Relaxed structures from a DFT study of Hf on Cu's site at the coherent twin boundary on (111) in Cu (Fm-3m)

They can include metastable forms and reference structures, such as a clean host or a free molecule. Learned potentials proposed many of the starting structures, and made any amorphous part.

A guest at one site (Cu191Hf), relaxed in r2SCAN:
192
Lattice="7.5852 -4.3793 0 0 8.7586 0 0 0 33.0426" pbc="T T T"
Cu 5.076 -2.931 2.067
Cu 1.308 -0.755 2.149
Cu 3.811 -0.744 2.081
Cu 6.324 -0.707 2.081
Cu 2.509 1.448 2.067
Cu 0 1.511 2.149
Cu 5.035 1.451 2.081
Cu 3.774 3.635 2.081
Cu 6.277 3.624 2.149
Cu 1.261 3.672 2.081
Cu 2.55 5.83 2.081
Cu 0 5.862 2.067
Cu 5.066 -1.463 4.143
Cu 3.785 0.724 4.143
Cu 6.32 0.739 4.143
Cu 2.519 2.916 4.143
Cu 1.266 5.119 4.143
Cu 3.8 5.103 4.143
Cu 6.321 -3.649 4.169
Cu 2.554 -1.475 4.176
Cu 1.264 0.73 4.169
Cu 0 2.949 4.176
Cu 5.031 2.905 4.176
Cu 0 7.299 4.169
Cu 3.804 -2.196 6.221
Cu 6.322 -2.187 6.213
Cu 0 0 6.224
Cu 2.53 -0.002 6.213
Cu 5.057 0 6.209
Cu 1.263 2.192 6.213
Cu 3.781 2.183 6.221
Cu 6.318 2.19 6.213
Cu 0 4.393 6.221
Cu 2.528 4.379 6.209
Cu 5.056 4.377 6.213
Cu 1.267 6.569 6.213
Cu 5.061 -2.922 8.282
Cu 1.266 -0.731 8.279
Cu 3.792 -0.73 8.276
Cu 6.322 -0.73 8.276
Cu 0 1.461 8.279
Cu 2.524 1.457 8.282
Cu 5.056 1.46 8.276
Cu 1.263 3.649 8.276
Cu 3.793 3.649 8.276
Cu 6.319 3.649 8.279
Cu 0 5.844 8.282
Cu 2.529 5.84 8.276
Cu 3.793 -2.19 10.342
Cu 6.322 -2.189 10.343
Cu 0 0 10.339
Cu 2.528 -0.001 10.343
Cu 5.057 0 10.338
Cu 1.263 2.19 10.343
Cu 3.792 2.189 10.342
Cu 6.32 2.19 10.343
Cu 0 4.38 10.342
Cu 2.528 4.379 10.338
Cu 5.057 4.378 10.343
Cu 1.265 6.57 10.343
Cu 6.321 -3.65 12.399
Cu 2.529 -1.46 12.401
Cu 5.058 -1.459 12.399
Cu 1.264 0.73 12.399
Cu 3.793 0.729 12.399
Cu 6.32 0.73 12.399
Cu 0 2.92 12.401
Cu 2.528 2.92 12.399
Cu 5.056 2.919 12.401
Cu 1.265 5.109 12.399
Cu 3.792 5.108 12.399
Cu 0 7.299 12.399
Cu 5.057 -2.92 14.456
Cu 1.265 -0.73 14.458
Cu 3.793 -0.73 14.458
Cu 6.321 -0.729 14.458
Cu 0 1.46 14.458
Cu 2.528 1.46 14.456
Cu 5.056 1.459 14.458
Cu 3.792 3.649 14.458
Cu 6.321 3.649 14.458
Cu 1.265 3.65 14.458
Cu 0 5.839 14.456
Cu 2.529 5.838 14.458
Cu 3.793 -2.19 16.516
Cu 6.321 -2.189 16.516
Cu 0 0 16.516
Cu 2.529 0 16.516
Cu 5.057 0 16.516
Cu 1.264 2.19 16.516
Cu 3.793 2.19 16.516
Cu 6.321 2.189 16.516
Cu 0 4.379 16.516
Cu 2.528 4.379 16.516
Cu 5.056 4.379 16.516
Cu 1.264 6.569 16.516
Cu 6.321 -3.649 18.574
Cu 2.528 -1.46 18.575
Cu 5.056 -1.459 18.574
Cu 1.265 0.73 18.574
Cu 3.793 0.73 18.574
Cu 6.321 0.729 18.574
Cu 0 2.919 18.575
Cu 2.529 2.92 18.574
Cu 5.057 2.92 18.575
Cu 1.265 5.109 18.574
Cu 3.792 5.109 18.574
Cu 0 7.298 18.574
Cu 5.056 -2.919 20.631
Cu 1.264 -0.73 20.633
Cu 3.793 -0.729 20.633
Cu 6.32 -0.73 20.633
Cu 0 1.459 20.633
Cu 2.529 1.46 20.631
Cu 5.058 1.459 20.633
Cu 1.265 3.649 20.633
Cu 6.321 3.65 20.633
Cu 3.792 3.651 20.633
Cu 0 5.839 20.631
Cu 2.528 5.838 20.633
Cu 3.792 -2.189 22.689
Cu 6.32 -2.19 22.688
Cu 0 0 22.692
Cu 2.528 0.001 22.688
Cu 5.057 0 22.694
Cu 1.265 2.189 22.688
Cu 3.793 2.19 22.689
Cu 6.322 2.189 22.688
Cu 0 4.379 22.689
Cu 2.528 4.379 22.694
Cu 5.057 4.381 22.688
Cu 1.263 6.568 22.688
Cu 2.524 -1.457 24.75
Cu 0 2.915 24.75
Cu 5.061 2.922 24.75
Cu 6.319 -3.649 24.752
Cu 5.056 -1.46 24.755
Cu 1.266 0.731 24.752
Cu 3.792 0.73 24.755
Cu 6.322 0.73 24.755
Cu 2.529 2.919 24.755
Cu 1.263 5.109 24.755
Cu 3.793 5.11 24.755
Cu 0 7.297 24.752
Cu 3.781 -2.183 26.811
Cu 6.318 -2.19 26.818
Cu 0 0 26.807
Cu 2.53 0.002 26.818
Cu 5.057 0 26.823
Cu 1.267 2.189 26.818
Cu 3.804 2.196 26.811
Cu 6.322 2.187 26.818
Cu 0 4.366 26.811
Cu 2.528 4.379 26.823
Cu 5.056 4.382 26.818
Cu 1.263 6.567 26.818
Cu 5.031 -2.905 28.855
Cu 1.264 -0.73 28.863
Cu 3.785 -0.724 28.888
Cu 6.32 -0.739 28.888
Cu 0 1.46 28.863
Cu 2.554 1.475 28.855
Cu 5.066 1.463 28.888
Cu 1.266 3.64 28.888
Cu 6.321 3.649 28.863
Cu 3.8 3.655 28.888
Cu 0 5.809 28.855
Cu 2.519 5.843 28.888
Cu 6.277 -3.624 30.883
Cu 1.308 0.755 30.883
Cu 0 7.248 30.883
Cu 5.035 -1.451 30.95
Cu 2.509 -1.448 30.964
Cu 3.811 0.744 30.95
Cu 6.324 0.707 30.95
Cu 0 2.897 30.964
Cu 2.55 2.929 30.95
Cu 5.076 2.931 30.964
Cu 1.261 5.086 30.95
Cu 3.774 5.123 30.95
Cu 3.793 -2.19 33.037
Cu 6.281 -2.121 33.037
Hf 0 0 33.037
Cu 2.608 0 33.037
Cu 5.057 0 33.037
Cu 6.281 2.121 33.037
Cu 3.793 2.19 33.037
Cu 1.304 2.259 33.037
Cu 0 4.379 33.037
Cu 2.528 4.379 33.037
Cu 4.977 4.379 33.037
Cu 1.304 6.5 33.037
